Relaxed structures: Pm-3m HoRh(110) on Cmcm ScSi(010)

8 cells of HoRh(110) on 9 of ScSi(010), with [1-1-1] along [103]; the film is strained by +2.3% and −0.3% in the plane and −0.9% along its normal. The learned potential PET-MAD placed the film on the substrate, for up to three pairs of terminations. DFT then relaxed up to 6 Å on each side of the interface, with the rest of the substrate held and the rest of the film rigid, and the same atoms of each slab alone.

The interface (40 Ho, 40 Rh, 54 Sc and 54 Si atoms), relaxed in r2SCAN+rVV10:
188
Lattice="10.9886 3.986 0 0 11.958 0 0 0 38.4" pbc="T T F"
Sc 0.909 3.99 6.963
Sc 4.572 3.99 6.963
Sc 8.235 3.99 6.963
Sc 0.909 7.976 6.963
Sc 4.572 7.976 6.963
Sc 8.235 7.976 6.963
Sc 0.909 11.962 6.963
Sc 4.572 11.962 6.963
Sc 8.235 11.962 6.963
Si 2.741 1.996 7.415
Si 2.741 5.982 7.415
Si 6.404 5.982 7.415
Si 10.067 5.982 7.415
Si 2.741 9.968 7.415
Si 6.404 9.968 7.415
Si 10.067 9.968 7.415
Si 6.404 13.954 7.415
Si 10.067 13.954 7.415
Si 0.91 1.994 9.006
Si 4.573 1.994 9.006
Si 0.91 5.98 9.006
Si 4.573 5.98 9.006
Si 8.235 5.98 9.006
Si 0.91 9.966 9.006
Si 4.573 9.966 9.006
Si 8.235 9.966 9.006
Si 8.235 13.952 9.006
Sc 2.742 3.986 9.602
Sc 6.405 3.986 9.602
Sc 10.068 3.986 9.602
Sc 2.742 7.972 9.602
Sc 6.405 7.972 9.602
Sc 10.068 7.972 9.602
Sc 2.742 11.958 9.602
Sc 6.405 11.958 9.602
Sc 10.068 11.958 9.602
Sc 0.916 1.993 11.758
Sc 4.579 1.993 11.758
Sc 0.916 5.979 11.758
Sc 4.579 5.979 11.758
Sc 8.241 5.979 11.758
Sc 0.916 9.965 11.758
Sc 4.579 9.965 11.758
Sc 8.241 9.965 11.758
Sc 8.241 13.951 11.758
Si 2.747 3.986 12.337
Si 6.41 3.986 12.337
Si 10.073 3.986 12.337
Si 2.747 7.972 12.337
Si 6.41 7.972 12.337
Si 10.073 7.972 12.337
Si 2.747 11.958 12.337
Si 6.41 11.958 12.337
Si 10.073 11.958 12.337
Si 0.916 3.986 13.932
Si 4.579 3.986 13.932
Si 8.241 3.986 13.932
Si 0.916 7.972 13.932
Si 4.579 7.972 13.932
Si 8.241 7.972 13.932
Si 0.916 11.958 13.932
Si 4.579 11.958 13.932
Si 8.241 11.958 13.932
Sc 2.747 1.993 14.511
Sc 2.747 5.979 14.511
Sc 6.41 5.979 14.511
Sc 10.073 5.979 14.511
Sc 2.747 9.965 14.511
Sc 6.41 9.965 14.511
Sc 10.073 9.965 14.511
Sc 6.41 13.951 14.511
Sc 10.073 13.951 14.511
Sc 0.88 3.966 16.674
Sc 4.625 3.987 16.72
Sc 8.191 3.983 16.718
Sc 0.914 7.971 16.665
Sc 4.572 7.957 16.715
Sc 8.243 7.956 16.704
Sc 0.95 11.976 16.673
Sc 4.573 11.971 16.705
Sc 8.246 11.972 16.712
Si 2.759 9.962 17.212
Si 10.06 9.965 17.21
Si 2.745 2.006 17.302
Si 2.765 5.966 17.265
Si 6.394 5.987 17.335
Si 10.072 5.963 17.302
Si 6.408 9.964 17.259
Si 6.421 13.941 17.335
Si 10.053 13.963 17.264
Si 0.843 5.911 18.785
Si 0.983 10.031 18.783
Si 8.333 10.039 18.847
Si 4.596 2.012 18.924
Si 8.22 5.955 18.92
Si 4.485 9.889 18.857
Si 0.915 1.992 18.974
Si 8.221 13.894 19.05
Si 4.599 6.037 19.06
Sc 10.086 3.932 19.245
Sc 2.731 4.04 19.247
Sc 2.557 7.85 19.407
Sc 6.504 8.135 19.359
Sc 6.321 11.795 19.354
Sc 10.26 12.078 19.411
Sc 9.976 7.916 19.483
Sc 2.837 12.008 19.485
Sc 6.407 3.983 19.555
Rh 0.901 1.987 21.378
Rh 3.652 5.891 21.371
Rh 9.128 14.025 21.364
Ho 0.943 5.127 21.745
Ho 0.859 10.8 21.744
Ho 3.702 2.8 21.813
Ho 9.085 5.156 21.81
Rh 0.903 7.962 21.795
Ho 3.816 9.159 21.789
Rh 6.393 9.961 21.811
Ho 8.972 10.757 21.783
Ho 6.272 6.762 21.953
Rh 9.04 8 21.955
Rh 3.743 11.916 21.964
Ho 6.509 13.151 21.959
Rh 6.394 3.979 22.152
Ho 2.23 0.954 24.135
Rh 2.256 3.975 24.115
Rh 10.529 3.981 24.114
Ho 2.294 7.013 24.096
Ho 10.552 7.003 24.133
Ho 10.493 12.899 24.094
Rh 5.035 1.989 24.214
Ho 7.857 3.021 24.232
Ho 4.93 4.935 24.231
Rh 7.749 5.968 24.213
Rh 4.999 7.964 24.19
Ho 7.727 8.931 24.204
Rh 2.281 9.96 24.16
Rh 10.505 9.953 24.159
Ho 5.058 10.983 24.208
Rh 7.787 11.951 24.189
Rh 0.898 1.985 26.522
Ho 3.645 2.982 26.522
Rh 6.393 3.978 26.522
Ho 0.898 4.974 26.522
Ho 9.14 4.974 26.522
Rh 3.645 5.971 26.522
Ho 6.393 6.968 26.522
Rh 0.898 7.964 26.522
Rh 9.14 7.964 26.522
Ho 3.645 8.96 26.522
Rh 6.393 9.957 26.522
Ho 0.898 10.954 26.522
Ho 9.14 10.954 26.522
Rh 3.645 11.95 26.522
Ho 6.393 12.947 26.522
Rh 9.14 13.943 26.522
Ho 2.271 0.988 28.916
Ho 7.766 2.981 28.916
Ho 5.019 4.974 28.916
Ho 2.271 6.967 28.916
Ho 10.513 6.967 28.916
Ho 7.766 8.96 28.916
Ho 5.019 10.953 28.916
Ho 10.513 12.946 28.916
Rh 5.018 1.985 29
Rh 2.271 3.978 29
Rh 10.512 3.978 29
Rh 7.765 5.971 29
Rh 5.018 7.964 29
Rh 2.271 9.957 29
Rh 10.512 9.957 29
Rh 7.765 11.95 29
Rh 0.895 1.981 31.123
Rh 6.389 3.974 31.123
Rh 3.642 5.967 31.123
Rh 0.895 7.96 31.123
Rh 9.136 7.96 31.123
Rh 6.389 9.953 31.123
Rh 3.642 11.946 31.123
Rh 9.136 13.939 31.123
Ho 3.645 2.985 31.369
Ho 0.898 4.978 31.369
Ho 9.139 4.978 31.369
Ho 6.392 6.971 31.369
Ho 3.645 8.964 31.369
Ho 0.898 10.957 31.369
Ho 9.139 10.957 31.369
Ho 6.392 12.95 31.369

The strained slab of Pm-3m HoRh(110) alone (40 Ho and 40 Rh atoms), relaxed in r2SCAN+rVV10:
80
Lattice="10.9886 3.986 0 0 11.958 0 0 0 23.04" pbc="T T F"
Ho 3.64 2.976 6.746
Ho 0.893 4.969 6.746
Ho 9.134 4.969 6.746
Ho 6.387 6.962 6.746
Ho 3.64 8.955 6.746
Ho 0.893 10.948 6.746
Ho 9.134 10.948 6.746
Ho 6.387 12.941 6.746
Rh 0.891 1.977 7.012
Rh 6.386 3.97 7.012
Rh 3.639 5.963 7.012
Rh 0.891 7.956 7.012
Rh 9.133 7.956 7.012
Rh 6.386 9.949 7.012
Rh 3.639 11.942 7.012
Rh 9.133 13.935 7.012
Rh 5.014 1.979 9.11
Rh 2.267 3.972 9.11
Rh 10.508 3.972 9.11
Rh 7.761 5.965 9.11
Rh 5.014 7.958 9.11
Rh 2.267 9.951 9.11
Rh 10.508 9.951 9.11
Rh 7.761 11.944 9.11
Ho 2.267 0.982 9.16
Ho 7.761 2.975 9.16
Ho 5.014 4.968 9.16
Ho 2.267 6.961 9.16
Ho 10.508 6.961 9.16
Ho 7.761 8.954 9.16
Ho 5.014 10.947 9.16
Ho 10.508 12.94 9.16
Rh 0.893 1.978 11.518
Ho 3.64 2.975 11.518
Rh 6.387 3.971 11.518
Ho 0.893 4.968 11.518
Ho 9.134 4.968 11.518
Rh 3.64 5.965 11.518
Ho 6.387 6.961 11.518
Rh 0.893 7.957 11.518
Rh 9.134 7.957 11.518
Ho 3.64 8.954 11.518
Rh 6.387 9.95 11.518
Ho 0.893 10.947 11.518
Ho 9.134 10.947 11.518
Rh 3.64 11.944 11.518
Ho 6.387 12.94 11.518
Rh 9.134 13.937 11.518
Ho 2.266 0.981 13.912
Ho 7.76 2.974 13.912
Ho 5.013 4.967 13.912
Ho 2.266 6.96 13.912
Ho 10.508 6.96 13.912
Ho 7.76 8.953 13.912
Ho 5.013 10.946 13.912
Ho 10.508 12.939 13.912
Rh 5.013 1.978 13.995
Rh 2.265 3.971 13.995
Rh 10.507 3.971 13.995
Rh 7.76 5.964 13.995
Rh 5.013 7.957 13.995
Rh 2.265 9.95 13.995
Rh 10.507 9.95 13.995
Rh 7.76 11.943 13.995
Rh 0.89 1.974 16.119
Rh 6.384 3.967 16.119
Rh 3.637 5.961 16.119
Rh 0.89 7.954 16.119
Rh 9.131 7.954 16.119
Rh 6.384 9.947 16.119
Rh 3.637 11.94 16.119
Rh 9.131 13.932 16.119
Ho 3.64 2.979 16.365
Ho 0.893 4.972 16.365
Ho 9.134 4.972 16.365
Ho 6.387 6.965 16.365
Ho 3.64 8.958 16.365
Ho 0.893 10.951 16.365
Ho 9.134 10.951 16.365
Ho 6.387 12.944 16.365
